Relaxed structures from a DFT study of randomly placed interstitial H atoms in NiSi (Pnma); 12.0 per 100 lattice sites

They can include metastable forms, forms that only their symmetry keeps from distorting, and reference structures, such as a clean host or a free molecule. Many lattices were held, and may come from another functional. Learned potentials proposed many of the starting structures, and made any amorphous part.

A periodic cell (23 H, 96 Ni and 96 Si atoms), relaxed in PBEsol with the lattice free:
215
Lattice="-0.0215 6.746 -11.1994 -10.3513 -6.7456 -5.6189 -10.3332 6.7492 5.5819" pbc="T T T"
Ni -10.36 -0.825 -15.001
Si -11.985 0.812 -14.45
Si -13.765 2.497 -13.535
Si -8.699 2.538 -13.489
Ni -15.513 4.211 -12.954
Ni -10.402 4.241 -12.996
Ni -10.298 0.837 -12.938
Ni -5.134 4.229 -12.929
Ni -12.97 4.246 -12.274
Ni -7.75 4.248 -12.272
Ni -12.926 0.832 -12.244
Ni -7.719 0.878 -12.227
H -2.805 5.877 -11.805
Si -11.311 2.497 -11.724
Si -6.09 2.53 -11.671
Si -16.483 5.94 -11.71
Si -6.084 5.932 -11.692
Si -11.322 5.96 -11.725
Si -11.155 -0.822 -11.621
Si -9.564 4.231 -10.898
Si -14.725 4.26 -10.752
Si -9.408 -2.524 -10.714
Si -14.587 0.893 -10.652
Si -9.412 0.872 -10.707
Si -4.304 4.193 -10.714
H -12.748 4.21 -10.629
H -7.588 4.225 -10.595
Ni -12.958 -0.816 -10.151
Ni -7.828 -0.826 -10.157
Ni -7.82 2.568 -10.168
Ni -7.829 5.899 -10.177
Ni -12.971 2.565 -10.131
Ni -18.135 5.908 -10.147
Ni -12.991 5.914 -10.133
Ni -2.625 5.896 -10.12
Ni -10.375 -4.232 -9.498
Ni -10.423 2.573 -9.5
Ni -15.569 5.935 -9.469
Ni -10.428 5.891 -9.501
Ni -5.269 5.896 -9.469
Ni -10.396 -0.828 -9.447
Ni -5.247 2.539 -9.439
Ni -15.576 2.575 -9.415
Si -12.009 -2.51 -8.955
H -10.167 4.203 -8.989
H -15.34 7.617 -9.018
H -10.235 7.614 -9.021
Si -12.005 0.87 -8.884
Si -6.855 0.856 -8.913
Si -17.202 4.239 -8.859
Si -6.87 7.562 -8.884
Si -6.824 4.221 -8.785
Si -1.801 4.205 -8.805
Si -17.299 7.606 -8.849
Si -12.171 7.601 -8.822
Si -12.133 4.236 -8.731
Si -8.702 -0.832 -7.95
Si -8.724 2.511 -8.019
Si -8.71 5.913 -8.005
Si -3.585 5.929 -7.986
Si -8.71 9.309 -8.029
Si -13.864 -0.847 -7.939
Si -13.898 2.547 -7.898
Si -3.548 2.518 -7.921
Si -18.999 5.923 -7.883
Si -13.902 5.894 -7.861
Si -13.883 9.328 -7.909
H -10.518 -4.229 -7.846
H -5.4 9.283 -7.792
Ni -10.332 -2.571 -7.408
Ni -15.489 0.833 -7.38
Ni -10.315 0.857 -7.367
Ni -5.161 0.853 -7.393
Ni -15.498 4.242 -7.354
Ni -15.509 7.598 -7.35
Ni -10.318 4.25 -7.333
Ni -5.123 4.236 -7.318
Ni -10.347 7.599 -7.347
Ni -5.174 7.602 -7.319
Ni -10.291 10.963 -7.335
Ni -12.906 -2.561 -6.712
Ni -7.738 -2.547 -6.727
Ni -12.92 0.859 -6.69
Ni -7.744 0.854 -6.682
Ni -18.073 4.218 -6.665
Ni -7.769 7.611 -6.668
Ni -12.898 10.996 -6.65
Ni -7.698 10.964 -6.696
Ni -12.906 4.215 -6.602
Ni -7.761 4.22 -6.649
Ni -2.561 4.21 -6.633
Ni -12.917 7.62 -6.646
Si -11.295 -0.859 -6.169
Si -6.14 -0.834 -6.18
H -7.956 2.516 -6.223
H -7.913 5.92 -6.224
H -2.753 5.896 -6.209
H -7.969 9.287 -6.19
Si -16.464 2.546 -6.137
Si -11.259 2.544 -6.098
Si -5.991 2.546 -6.077
Si -16.467 5.91 -6.084
Si -11.312 5.925 -6.066
Si -11.29 9.294 -6.06
Si -11.186 -4.26 -5.963
Si -5.958 5.907 -6.007
Si -6.035 9.255 -5.927
Si -11.157 12.636 -5.927
Si -9.497 -2.514 -5.281
Si -4.363 0.78 -5.219
Si -14.711 0.881 -5.189
Si -9.361 10.988 -5.172
Si -9.346 -5.899 -5.086
Si -14.556 -2.508 -5.115
Si -9.451 0.823 -5.149
Si -14.622 4.234 -5.131
Si -9.477 4.221 -5.09
Si -4.224 4.199 -5.072
Si -14.6 7.61 -5.116
Si -9.483 7.596 -5.096
H -7.541 -2.552 -5.04
H -2.417 0.832 -5.03
H -12.76 0.856 -5.024
Ni -7.813 -0.866 -4.591
Ni -12.962 -0.823 -4.587
Ni -18.15 2.512 -4.625
Ni -12.983 2.531 -4.575
Ni -7.766 2.533 -4.574
Ni -2.592 2.502 -4.597
Ni -13.011 5.909 -4.563
Ni -7.782 5.912 -4.569
Ni -12.988 9.304 -4.554
Ni -12.943 -4.253 -4.525
Ni -7.776 -4.195 -4.544
Ni -7.817 9.268 -4.506
Ni -10.392 -0.861 -3.903
Ni -5.24 -0.867 -3.918
Ni -15.55 -0.835 -3.891
Ni -15.567 2.543 -3.896
Ni -10.424 2.507 -3.895
Ni -5.186 2.48 -3.891
Ni -15.58 5.925 -3.88
Ni -10.446 5.91 -3.878
Ni -10.382 9.308 -3.851
Ni -10.352 -4.208 -3.834
Ni -5.202 5.9 -3.834
H -10.152 -2.528 -3.429
Si -17.14 0.848 -3.361
Si -17.167 4.23 -3.372
H -10.18 10.968 -3.396
Si -12.148 -2.488 -3.272
Si -6.84 0.803 -3.324
Si -12.023 4.217 -3.314
Si -6.834 4.232 -3.307
Si -12.022 7.603 -3.316
Si -6.827 7.578 -3.27
Si -6.805 -2.524 -3.201
Si -11.98 0.844 -3.229
Si -1.625 0.799 -3.235
Si -8.702 2.524 -2.46
Si -3.396 2.507 -2.473
Si -3.548 -0.857 -2.439
Si -8.669 -0.82 -2.367
Si -18.894 2.509 -2.448
Si -13.873 2.528 -2.376
Si -13.884 5.896 -2.372
Si -8.739 5.898 -2.439
Si -13.886 -0.801 -2.346
Si -8.678 9.261 -2.284
H -5.402 2.518 -2.24
Ni -15.48 0.839 -1.808
Ni -10.259 0.836 -1.799
Ni -5.118 0.858 -1.767
Ni -15.495 4.2 -1.813
Ni -10.303 4.182 -1.802
Ni -5.137 4.178 -1.755
Ni -10.307 7.597 -1.794
Ni -10.326 10.995 -1.736
Ni -2.546 0.821 -1.063
Ni -18.067 0.85 -1.111
Ni -12.87 0.869 -1.094
Ni -7.673 0.85 -1.105
Ni -12.914 4.213 -1.103
Ni -7.726 4.198 -1.092
Ni -12.901 7.568 -1.104
Ni -7.711 7.559 -1.074
H -7.925 5.903 -0.657
H -7.922 2.512 -0.647
H -2.802 2.586 -0.563
Si -11.216 5.887 -0.573
Si -16.439 2.483 -0.543
Si -11.251 2.501 -0.531
Si -5.975 5.87 -0.473
Si -11.24 9.286 -0.54
Si -5.972 2.521 -0.351
Si -9.398 0.805 0.355
Si -14.564 0.851 0.353
Si -14.726 4.204 0.362
Si -9.465 4.191 0.433
Si -9.432 7.602 0.422
Si -4.254 0.809 0.503
H -12.759 4.184 0.562
Ni -12.966 2.521 1.03
Ni -7.784 2.517 1.036
Ni -12.923 5.874 1.006
Ni -7.773 5.885 1.01
Ni -15.542 2.538 1.71
Ni -10.401 2.504 1.691
Ni -10.342 5.898 1.695
Ni -5.148 2.521 1.772
Si -6.801 4.216 2.276
Si -11.973 4.175 2.38
Si -8.537 5.912 3.199
H -10.487 5.844 3.349
Ni -10.279 7.56 3.894

A periodic cell (23 H, 96 Ni and 96 Si atoms), relaxed in PBEsol with the lattice free:
215
Lattice="0.0107 0.0006 -11.2241 -10.3792 -10.0699 0.0103 -10.3784 10.0692 0.0091" pbc="T T T"
Si -9.538 0.851 -10.903
Si -9.424 4.194 -10.868
Si -14.588 -5.86 -10.803
Si -14.776 -2.527 -10.75
Si -9.394 -2.514 -10.831
Si -4.227 -2.51 -10.775
Si -9.41 7.557 -10.845
Si -9.426 -5.873 -10.735
Si -19.809 0.836 -10.724
Si -14.628 0.829 -10.731
Si -4.247 0.848 -10.736
Si -14.609 4.19 -10.743
H -12.783 -2.522 -10.598
H -7.573 0.84 -10.613
Ni -7.805 -7.565 -10.212
Ni -7.809 -4.203 -10.204
Ni -18.212 -0.842 -10.155
Ni -7.804 -0.812 -10.172
Ni -2.619 -0.836 -10.183
Ni -13 2.498 -10.178
Ni -7.82 2.528 -10.164
Ni -12.984 5.877 -10.177
Ni -13.004 -4.182 -10.133
Ni -12.999 -0.855 -10.146
Ni -2.657 2.533 -10.127
Ni -7.863 5.869 -10.133
Ni -10.407 -7.542 -9.459
Ni -10.438 -4.191 -9.476
Ni -5.188 -4.181 -9.496
Ni -15.617 -0.847 -9.465
Ni -10.387 -0.831 -9.495
Ni -5.209 -0.844 -9.479
Ni -15.595 2.525 -9.475
Ni -10.402 2.513 -9.511
Ni -5.23 2.516 -9.459
Ni -10.407 5.869 -9.498
Ni -10.406 9.23 -9.476
Ni -15.616 -4.201 -9.429
Si -6.827 -5.884 -8.954
H -10.195 -2.531 -9.041
H -10.206 0.834 -9.011
H -10.205 4.201 -9.029
H -5.036 4.189 -9.044
H -10.18 7.58 -9.019
Si -12.069 -5.846 -8.866
Si -17.261 -2.507 -8.88
Si -6.873 -2.527 -8.947
Si -17.198 0.83 -8.921
Si -12.168 0.833 -8.859
Si -1.655 0.835 -8.922
Si -12.151 4.166 -8.895
Si -12.128 7.557 -8.885
Si -6.843 0.873 -8.807
Si -7.006 4.198 -8.84
Si -12.141 -2.506 -8.736
Si -8.593 -7.555 -8.085
Si -8.694 -4.247 -8.051
Si -3.413 -0.818 -7.993
Si -13.802 5.887 -7.972
Si -13.922 -4.186 -7.897
H -5.419 -4.22 -7.857
Si -19.08 -0.787 -7.94
Si -13.957 -0.835 -7.92
Si -8.658 -0.848 -7.947
Si -13.925 2.516 -7.937
Si -8.722 2.488 -7.914
Si -3.509 2.496 -7.936
Si -8.722 5.899 -7.904
H -10.547 -7.549 -7.789
H -5.355 -0.854 -7.814
Ni -10.342 -9.232 -7.35
Ni -15.567 -2.5 -7.363
Ni -10.32 -2.507 -7.356
Ni -10.371 0.83 -7.361
Ni -15.534 0.871 -7.368
Ni -10.379 4.195 -7.364
Ni -5.197 4.183 -7.371
Ni -10.37 7.555 -7.36
Ni -10.329 -5.872 -7.346
Ni -5.169 -2.552 -7.342
Ni -5.134 0.807 -7.335
Ni -15.545 4.209 -7.342
Ni -12.953 -5.879 -6.654
Ni -7.751 -5.889 -6.675
Ni -7.72 -2.552 -6.704
Ni -18.17 -2.478 -6.66
Ni -2.572 -2.492 -6.675
Ni -12.91 0.819 -6.679
Ni -2.573 0.844 -6.662
Ni -18.13 0.876 -6.663
Ni -12.916 4.201 -6.699
Ni -7.807 4.185 -6.653
Ni -12.989 -2.51 -6.619
Ni -7.776 0.816 -6.645
H -7.984 -7.564 -6.167
H -7.96 -4.197 -6.196
Si -6.149 5.884 -6.152
Si -11.255 -4.191 -6.089
Si -16.511 -0.776 -6.109
Si -11.313 -0.843 -6.077
Si -0.938 -0.837 -6.095
Si -11.363 2.514 -6.093
Si -6.126 2.497 -6.12
Si -11.358 5.886 -6.089
Si -11.289 -7.558 -5.995
Si -6.14 -0.911 -5.984
Si -16.362 2.525 -6.018
Si -6.015 -4.21 -5.93
Si -14.801 -2.509 -5.184
Si -9.432 -2.481 -5.208
Si -14.584 0.814 -5.204
Si -9.591 0.848 -5.162
Si -14.548 4.209 -5.176
Si -9.605 4.196 -5.166
Si -4.395 4.185 -5.195
Si -9.582 7.557 -5.161
Si -9.472 -5.878 -5.101
Si -4.223 -2.497 -5.099
Si -19.839 0.805 -5.119
Si -4.387 0.827 -5.149
H -12.831 -5.885 -4.988
H -18.009 -2.5 -4.997
H -12.807 -2.501 -4.978
H -7.638 0.809 -4.971
H -2.433 0.819 -4.996
H -7.658 4.193 -4.987
Ni -7.822 2.496 -4.556
Ni -12.978 -4.187 -4.549
Ni -7.818 -4.191 -4.512
Ni -18.202 -0.827 -4.542
Ni -13.017 -0.846 -4.526
Ni -7.846 -0.847 -4.514
Ni -2.631 -0.834 -4.539
Ni -18.142 2.529 -4.509
Ni -13.022 2.51 -4.539
Ni -2.633 2.509 -4.507
Ni -13.011 5.89 -4.534
Ni -7.81 5.876 -4.541
Ni -15.593 -4.204 -3.878
Ni -15.608 -0.841 -3.859
Ni -10.439 2.521 -3.869
Ni -5.217 2.522 -3.861
Ni -10.418 5.877 -3.866
Ni -10.379 -7.58 -3.837
Ni -10.396 -4.178 -3.849
Ni -5.196 -4.183 -3.808
Ni -10.417 -0.836 -3.845
Ni -5.223 -0.84 -3.825
Ni -15.562 2.519 -3.84
Ni -10.424 9.231 -3.848
H -10.156 -2.522 -3.391
H -15.389 0.832 -3.388
H -15.376 4.209 -3.378
Si -12.07 0.841 -3.263
Si -12.06 4.205 -3.27
Si -12.037 7.556 -3.259
Si -11.982 -5.864 -3.202
Si -6.94 -5.844 -3.2
Si -17.223 -2.489 -3.194
Si -6.842 -2.506 -3.24
Si -17.332 0.805 -3.214
Si -6.796 0.846 -3.179
Si -1.651 0.794 -3.168
Si -6.836 4.154 -3.209
Si -12.122 -2.487 -3.138
Si -13.796 -4.237 -2.37
Si -8.735 2.53 -2.354
Si -8.596 -7.558 -2.314
Si -8.7 -4.193 -2.268
Si -19.114 -0.868 -2.298
Si -13.924 -0.852 -2.286
Si -8.691 -0.805 -2.307
Si -3.524 -0.828 -2.302
Si -13.855 2.517 -2.276
Si -3.508 2.51 -2.316
Si -13.856 5.913 -2.29
Si -8.712 5.866 -2.342
H -10.534 -7.566 -2.169
H -15.73 -4.194 -2.2
Ni -10.351 0.848 -1.798
Ni -10.343 4.203 -1.78
Ni -10.332 7.542 -1.762
Ni -10.314 -9.232 -1.7
Ni -10.301 -5.887 -1.708
Ni -15.529 -2.531 -1.711
Ni -10.344 -2.513 -1.722
Ni -5.123 -2.523 -1.75
Ni -15.546 0.838 -1.724
Ni -5.111 0.858 -1.702
Ni -15.523 4.195 -1.719
Ni -5.118 4.205 -1.742
Ni -7.704 -2.491 -1.062
Ni -7.733 0.879 -1.056
Ni -7.716 4.184 -1.071
Ni -12.896 -5.875 -1.046
Ni -7.73 -5.88 -1.02
Ni -12.994 -2.555 -1.017
Ni -18.09 -2.539 -1.047
Ni -18.125 0.822 -1.029
Ni -12.945 0.815 -1.044
Ni -2.543 0.847 -1.015
Ni -12.932 4.215 -1.048
Ni -12.909 7.579 -1.04
Si -11.287 -4.222 -0.452
Si -6.105 -4.183 -0.479
Si -6.081 -0.854 -0.484
Si -11.327 -0.824 -0.497
Si -0.923 -0.849 -0.476
Si -16.481 2.514 -0.451
Si -11.347 2.534 -0.52
Si -6.084 2.55 -0.456
Si -11.311 5.877 -0.496
Si -11.343 -7.555 -0.356
Si -16.524 -0.828 -0.448
Si -6.168 5.839 -0.37

A periodic cell (23 H, 96 Ni and 96 Si atoms), relaxed in PBEsol with the lattice free:
215
Lattice="5.1439 0.0021 -11.208 10.3057 6.7537 5.6109 5.1524 -13.5122 0.0063" pbc="T T T"
Si 6.021 -2.503 -10.696
Ni 7.747 -7.586 -10.149
Ni 7.702 -4.207 -10.144
Ni 7.672 -0.84 -10.136
Ni 10.229 -11.026 -9.455
Ni 10.326 -7.604 -9.458
Ni 10.295 -4.178 -9.438
Ni 5.083 -0.804 -9.449
H 10.506 -12.681 -8.958
Si 8.658 -9.322 -8.893
Si 13.827 -9.314 -8.885
Si 8.68 -5.859 -8.894
H 10.489 -2.506 -8.95
Si 8.529 -2.523 -8.832
Si 8.651 0.801 -8.773
Si 11.942 -10.955 -7.977
Si 6.943 -7.575 -7.988
Si 12.105 -7.601 -7.953
Si 6.775 -4.25 -7.934
Si 11.994 -4.22 -7.888
Si 6.784 -0.848 -7.892
Si 11.962 -0.818 -7.884
H 10.162 -7.588 -7.794
H 10.15 2.537 -7.787
Ni 10.372 -5.901 -7.357
Ni 15.485 -5.904 -7.39
Ni 5.161 -2.547 -7.412
Ni 10.349 -9.261 -7.339
Ni 15.495 -9.305 -7.312
Ni 10.309 -2.529 -7.31
Ni 5.171 0.856 -7.311
Ni 10.363 0.859 -7.3
Ni 7.747 -9.257 -6.665
Ni 7.782 -5.909 -6.668
Ni 12.926 -5.913 -6.662
Ni 7.756 -2.55 -6.667
Ni 12.909 4.212 -6.659
Ni 12.917 -9.299 -6.65
Ni 12.905 -2.516 -6.614
Ni 7.751 0.841 -6.627
Ni 12.931 0.846 -6.639
H 12.713 -10.988 -6.199
Si 9.427 -10.943 -6.089
Si 14.506 -7.611 -6.097
Si 9.403 -4.257 -6.073
Si 4.226 -0.86 -6.132
Si 9.395 -0.817 -6.059
Si 14.532 -0.839 -6.054
Si 14.525 2.526 -6.062
Si 9.387 -7.545 -5.99
Si 14.455 -4.211 -5.992
Si 14.463 5.867 -6.017
Si 9.494 2.536 -5.92
Si 16.257 -5.899 -5.261
Si 5.952 -2.568 -5.288
Si 5.926 -9.253 -5.196
Si 6.08 -5.908 -5.157
Si 11.215 -9.237 -5.108
Si 11.236 -5.914 -5.12
Si 16.36 -2.568 -5.082
Si 11.202 -2.534 -5.099
Si 6.043 0.805 -5.092
Si 11.259 0.831 -5.074
Si 16.341 0.853 -5.091
Si 11.248 4.233 -5.092
H 7.86 -9.251 -4.998
H 18.193 -5.907 -5.037
H 7.877 -2.545 -4.988
H 7.832 -12.661 -4.948
Ni 7.688 -4.238 -4.551
Ni 7.674 -0.858 -4.551
Ni 7.726 -10.956 -4.549
Ni 7.666 -7.581 -4.539
Ni 12.84 -7.6 -4.539
Ni 17.951 -7.567 -4.495
Ni 12.785 -4.229 -4.51
Ni 17.951 -4.249 -4.493
Ni 2.553 -0.885 -4.549
Ni 12.837 -0.853 -4.541
Ni 7.69 2.524 -4.53
Ni 12.828 2.54 -4.548
Ni 10.297 -10.961 -3.864
Ni 5.09 -7.576 -3.871
Ni 15.406 -7.579 -3.874
Ni 5.122 -4.228 -3.882
Ni 5.111 -0.91 -3.871
Ni 15.444 -0.858 -3.86
Ni 15.397 2.54 -3.857
Ni 10.269 -7.583 -3.824
Ni 10.243 -4.233 -3.85
Ni 15.39 -4.24 -3.828
Ni 10.248 -0.853 -3.849
Ni 10.262 2.536 -3.807
H 15.598 -5.921 -3.382
H 5.396 -2.566 -3.391
Si 13.813 -9.263 -3.288
Si 8.673 -5.913 -3.263
Si 13.756 -2.55 -3.293
Si 8.673 0.811 -3.29
Si 13.779 0.862 -3.308
Si 13.775 4.218 -3.3
Si 8.697 -9.223 -3.198
Si 13.635 -5.913 -3.221
Si 3.397 -2.603 -3.159
Si 8.678 -2.544 -3.214
Si 3.582 0.809 -3.245
Si 18.814 -5.911 -3.101
Si 6.942 -10.959 -2.392
Si 6.773 -7.594 -2.392
Si 1.743 -0.835 -2.372
Si 6.943 2.524 -2.356
Si 11.956 -7.625 -2.296
Si 17.068 -7.629 -2.282
Si 6.834 -4.268 -2.333
Si 11.907 -4.211 -2.291
Si 17.072 -4.18 -2.268
Si 6.818 -0.832 -2.33
Si 11.952 -0.827 -2.35
Si 11.956 2.519 -2.329
H 10.182 -10.988 -2.193
H 15.286 -0.839 -2.203
Ni 15.456 -2.511 -1.758
Ni 10.354 0.845 -1.769
Ni 15.494 0.834 -1.773
Ni 10.331 4.211 -1.769
Ni 5.219 -9.284 -1.707
Ni 10.374 -9.301 -1.698
Ni 5.202 -5.904 -1.729
Ni 10.356 -5.937 -1.724
Ni 15.431 -5.92 -1.737
Ni 5.167 -2.563 -1.744
Ni 10.351 -2.519 -1.74
Ni 5.214 0.837 -1.702
Ni 12.917 -9.313 -1.053
Ni 7.76 -2.541 -1.077
Ni 12.882 -2.5 -1.063
Ni 7.761 0.831 -1.066
Ni 12.91 0.84 -1.065
Ni 2.595 0.86 -1.086
Ni 12.885 4.209 -1.072
Ni 7.778 -9.315 -1.035
Ni 7.785 -5.927 -1.048
Ni 12.898 -5.901 -1.026
Ni 17.999 -5.905 -0.993
Ni 2.564 -2.522 -1.028
H 7.611 -7.609 -0.616
H 2.406 -4.196 -0.598
Si 14.466 -7.628 -0.512
Si 9.394 -4.261 -0.506
Si 14.49 -4.212 -0.526
Si 4.22 -0.855 -0.478
Si 9.373 -0.796 -0.514
Si 9.358 2.5 -0.516
Si 14.518 2.487 -0.526
Si 9.399 -10.962 -0.367
Si 4.394 -7.583 -0.417
Si 9.541 -7.61 -0.41
Si 4.344 -4.256 -0.417
Si 14.487 -0.776 -0.413
Si 5.938 -12.684 0.327
Si 16.209 -5.907 0.443
Si 6.007 -2.492 0.377
Si 11.076 -2.507 0.423
Si 11.2 0.849 0.448
Si 11.08 4.201 0.405
Si 6.091 -9.351 0.52
Si 11.273 -9.327 0.526
Si 6.138 -5.872 0.539
Si 11.252 -5.897 0.524
Si 6.091 0.827 0.483
H 7.963 -2.536 0.583
H 13.003 -2.492 0.603
H 2.731 0.83 0.611
H 13.024 4.161 0.572
Ni 7.697 2.489 1.046
Ni 7.684 -11.015 1.089
Ni 7.739 -7.631 1.061
Ni 12.827 -7.627 1.059
Ni 7.721 -4.181 1.079
Ni 12.847 -4.162 1.053
Ni 7.686 -0.849 1.063
Ni 12.798 -0.802 1.078
Ni 12.841 2.506 1.051
Ni 15.435 -7.613 1.72
Ni 10.289 -4.192 1.742
Ni 15.444 -4.192 1.726
Ni 10.227 -0.847 1.726
Ni 10.226 2.528 1.706
Ni 10.272 -7.617 1.773
Ni 5.122 -0.837 1.764
Ni 5.153 2.496 1.775
Si 13.761 -5.921 2.239
Si 8.664 -5.905 2.286
Si 8.676 0.819 2.332
Si 8.637 4.201 2.295
Si 8.648 -2.486 2.445
Si 13.826 -2.448 2.414
Si 13.813 0.857 2.354
Si 12.092 -4.187 3.227
Si 11.895 -0.839 3.221
Si 6.96 2.511 3.248
Si 11.87 2.509 3.212
Si 11.961 -7.63 3.278
H 10.162 -4.201 3.417
H 15.314 -4.201 3.398
H 10.114 5.858 3.372
Ni 15.441 -5.914 3.812
Ni 10.364 -2.541 3.912
Ni 10.349 0.833 3.877
Ni 10.322 4.219 3.868
Ni 12.904 -5.902 4.503
Ni 12.911 -2.524 4.583
Ni 12.911 0.848 4.556
H 12.748 -0.847 5.005
Si 14.488 -4.181 5.204
